Relaxed structures: Fm-3m PbTe(100) on Pnma Cd2GeAs4(001)

5 cells of PbTe(100) on 2 of Cd2GeAs4(001), with [031] along [110]; the film is strained by +1.9% and −0.6% in the plane and +0.1% along its normal. The learned potential PET-MAD placed the film on the substrate, for up to three pairs of terminations. DFT then relaxed up to 6 Å on each side of the interface, with the rest of the substrate held and the rest of the film rigid, and the same atoms of each slab alone.

The interface (64 As, 32 Cd, 16 Ge, 35 Pb and 35 Te atoms), relaxed in r2SCAN+rVV10:
182
Lattice="7.2303 7.4164 0 -7.2303 7.4164 0 0 0 60.48" pbc="T T F"
As 0.278 3.782 7.24
As -6.958 7.347 7.237
As 0.272 7.347 7.237
As 0.278 11.199 7.24
Cd 2.626 3.703 8.383
Cd -4.605 7.417 8.373
Cd 2.626 7.417 8.373
Cd 2.626 11.12 8.383
Ge -0.465 1.857 8.546
Ge -0.465 9.273 8.546
As -0.747 5.564 8.585
As -0.747 12.981 8.585
As -2.85 9.269 9.119
As 4.38 9.269 9.119
As -4.309 5.564 10.289
As 2.921 5.564 10.289
As 0.808 1.851 10.664
Ge 0.538 5.564 10.696
As 0.808 9.267 10.664
Ge 0.538 12.98 10.696
Cd -2.917 3.505 11.317
Cd -2.922 7.627 11.318
Cd 4.308 7.627 11.318
Cd -2.917 10.922 11.317
As -0.329 3.625 11.891
As -0.333 7.5 11.893
As 6.898 7.5 11.893
As -0.329 11.041 11.891
As 3.29 3.61 13.772
As -3.94 7.514 13.772
As 3.29 7.514 13.772
As 3.29 11.027 13.772
Cd 0.666 3.518 14.344
Cd -6.564 7.607 14.344
Cd 0.666 7.607 14.344
Cd 0.666 10.934 14.344
Ge -3.039 5.562 14.947
Ge 4.191 5.562 14.947
As -2.787 9.271 15.018
As 4.443 9.271 15.018
As -0.675 5.562 15.487
As -0.675 12.979 15.487
As 0.675 1.854 16.512
As 0.675 9.271 16.512
As -4.444 5.562 16.981
As 2.787 5.562 16.981
Ge -4.191 9.271 17.052
Ge 3.039 9.271 17.052
Cd -0.666 3.898 17.655
Cd -0.666 7.226 17.655
Cd 6.564 7.226 17.655
Cd -0.666 11.315 17.655
As -3.29 3.806 18.228
As -3.29 7.318 18.228
As 3.94 7.318 18.228
As -3.29 11.223 18.228
As 0.325 3.806 20.137
As -6.905 7.318 20.137
As 0.325 7.318 20.137
As 0.325 11.223 20.137
Cd 2.949 3.898 20.709
Cd -4.281 7.226 20.709
Cd 2.949 7.226 20.709
Cd 2.949 11.315 20.709
Ge -0.576 1.854 21.312
Ge -0.576 9.271 21.312
As -0.828 5.562 21.383
As -0.828 12.979 21.383
As -2.94 9.271 21.852
As 4.29 9.271 21.852
As -4.29 5.562 22.878
As 2.94 5.562 22.878
As 0.828 1.854 23.346
As 0.828 9.271 23.346
Ge 0.576 5.562 23.417
Ge 0.576 12.979 23.417
Cd -2.949 3.518 24.02
Cd -2.949 7.607 24.02
Cd 4.281 7.607 24.02
Cd -2.949 10.934 24.02
As -0.325 3.61 24.593
As -0.325 7.514 24.593
As 6.905 7.515 24.593
As -0.325 11.027 24.593
As 3.249 3.584 26.445
As 3.228 7.515 26.427
As -3.93 7.465 26.521
As 3.286 11.046 26.517
Cd 0.633 3.46 27.106
Cd 0.626 7.593 27.099
Cd -6.543 7.681 27.07
Cd 0.675 10.94 27.063
Ge 4.2 5.566 27.533
As 4.427 9.228 27.671
As -2.82 9.276 27.71
Ge -3.046 5.537 27.764
As -0.673 13.033 28.098
As -0.668 5.519 28.254
As 0.67 1.817 29.346
As 0.728 9.302 29.292
As 2.766 5.55 29.501
Ge 3.121 9.245 29.746
Ge -4.167 9.269 29.761
As -4.385 5.533 29.862
Cd -0.985 11.193 30.033
Cd -0.931 7.416 30.14
Cd 6.422 7.211 30.388
Cd -0.615 3.893 30.531
As 3.817 7.229 30.899
As -3.26 3.687 31.034
As -3.429 11.283 30.956
As -3.383 7.404 31.138
Te 0.514 4.036 33.313
Te 6.482 6.954 33.519
Pb 3.431 5.673 33.555
Pb -5.12 8.542 33.697
Pb -2.451 2.665 33.804
Te 1.949 8.494 33.81
Te -2.242 9.918 33.843
Pb 0.617 11.478 33.847
Pb -0.924 7.066 33.879
Te -3.772 5.509 34.003
Te 3.457 5.509 36.935
Pb 6.347 7.025 36.887
Te -5.235 8.486 36.904
Pb 2.022 8.468 36.903
Pb -2.355 10.023 36.924
Te 0.555 11.454 36.94
Te -2.307 2.542 36.973
Pb 0.57 4.053 36.966
Pb -3.788 5.546 37.011
Te -0.862 6.971 36.973
Pb -2.326 2.549 40.227
Te 0.566 4.032 40.227
Te -3.772 5.516 40.227
Pb 3.458 5.516 40.227
Pb -0.88 6.999 40.227
Te 6.35 6.999 40.227
Pb -5.218 8.482 40.227
Te 2.012 8.482 40.227
Te -2.326 9.965 40.227
Pb 0.566 11.449 40.227
Te -2.326 2.549 43.485
Pb 0.566 4.032 43.485
Pb -3.772 5.516 43.485
Te 3.458 5.516 43.485
Te -0.88 6.999 43.485
Pb 6.35 6.999 43.485
Te -5.218 8.482 43.485
Pb 2.012 8.482 43.485
Pb -2.326 9.965 43.485
Te 0.566 11.449 43.485
Pb -2.326 2.549 46.743
Te 0.566 4.032 46.743
Te -3.772 5.516 46.743
Pb 3.458 5.516 46.743
Pb -0.88 6.999 46.743
Te 6.35 6.999 46.743
Pb -5.218 8.482 46.743
Te 2.012 8.482 46.743
Te -2.326 9.965 46.743
Pb 0.566 11.449 46.743
Te -2.326 2.539 50.038
Te 3.458 5.506 50.038
Te -0.88 6.989 50.038
Te -5.218 8.472 50.038
Te 0.566 11.439 50.038
Pb 0.569 4.03 50.134
Pb -3.769 5.513 50.134
Pb 6.353 6.996 50.134
Pb 2.015 8.479 50.134
Pb -2.323 9.963 50.134
Pb -2.339 2.572 53.104
Pb 3.445 5.539 53.104
Pb -0.893 7.022 53.104
Pb -5.231 8.506 53.104
Pb 0.553 11.472 53.104
Te 0.559 4.028 53.251
Te -3.78 5.511 53.251
Te 6.343 6.995 53.251
Te 2.005 8.478 53.251
Te -2.334 9.961 53.251

The strained slab of Fm-3m PbTe(100) alone (35 Pb and 35 Te atoms), relaxed in r2SCAN+rVV10:
70
Lattice="7.2303 7.4164 0 -7.2303 7.4164 0 0 0 33.6" pbc="T T F"
Te 0.565 3.992 7.039
Te -3.772 5.472 7.04
Te 6.35 6.955 7.04
Te 2.009 8.44 7.038
Te -2.328 9.924 7.037
Pb -2.369 2.66 7.177
Pb 3.417 5.632 7.178
Pb -0.925 7.113 7.178
Pb -5.261 8.594 7.176
Pb 0.523 11.561 7.179
Te -2.325 2.523 10.248
Pb 0.566 4.027 10.166
Pb -3.771 5.511 10.164
Te 3.459 5.491 10.246
Te -0.878 6.973 10.247
Pb 6.353 6.995 10.161
Te -5.214 8.458 10.248
Pb 2.012 8.479 10.163
Pb -2.323 9.961 10.163
Te 0.57 11.425 10.248
Pb -2.333 2.562 13.538
Te 0.559 4.045 13.538
Te -3.779 5.528 13.538
Pb 3.451 5.528 13.538
Pb -0.887 7.011 13.538
Te 6.343 7.011 13.538
Pb -5.225 8.495 13.538
Te 2.005 8.495 13.538
Te -2.333 9.978 13.538
Pb 0.559 11.461 13.538
Te -2.333 2.562 16.797
Pb 0.559 4.045 16.797
Pb -3.779 5.528 16.797
Te 3.451 5.528 16.797
Te -0.887 7.011 16.797
Pb 6.343 7.011 16.797
Te -5.225 8.495 16.797
Pb 2.005 8.495 16.797
Pb -2.333 9.978 16.797
Te 0.559 11.461 16.797
Pb -2.333 2.562 20.055
Te 0.559 4.045 20.055
Te -3.779 5.528 20.055
Pb 3.451 5.528 20.055
Pb -0.887 7.011 20.055
Te 6.343 7.011 20.055
Pb -5.225 8.495 20.055
Te 2.005 8.495 20.055
Te -2.333 9.978 20.055
Pb 0.559 11.461 20.055
Te -2.333 2.552 23.349
Te 3.451 5.518 23.349
Te -0.887 7.002 23.349
Te -5.225 8.485 23.349
Te 0.559 11.451 23.349
Pb 0.562 4.042 23.446
Pb -3.776 5.526 23.446
Pb 6.346 7.009 23.446
Pb 2.008 8.492 23.446
Pb -2.33 9.975 23.446
Pb -2.346 2.585 26.416
Pb 3.438 5.552 26.416
Pb -0.9 7.035 26.416
Pb -5.238 8.518 26.416
Pb 0.546 11.485 26.416
Te 0.552 4.041 26.563
Te -3.787 5.524 26.563
Te 6.336 7.007 26.563
Te 1.998 8.491 26.563
Te -2.341 9.974 26.563
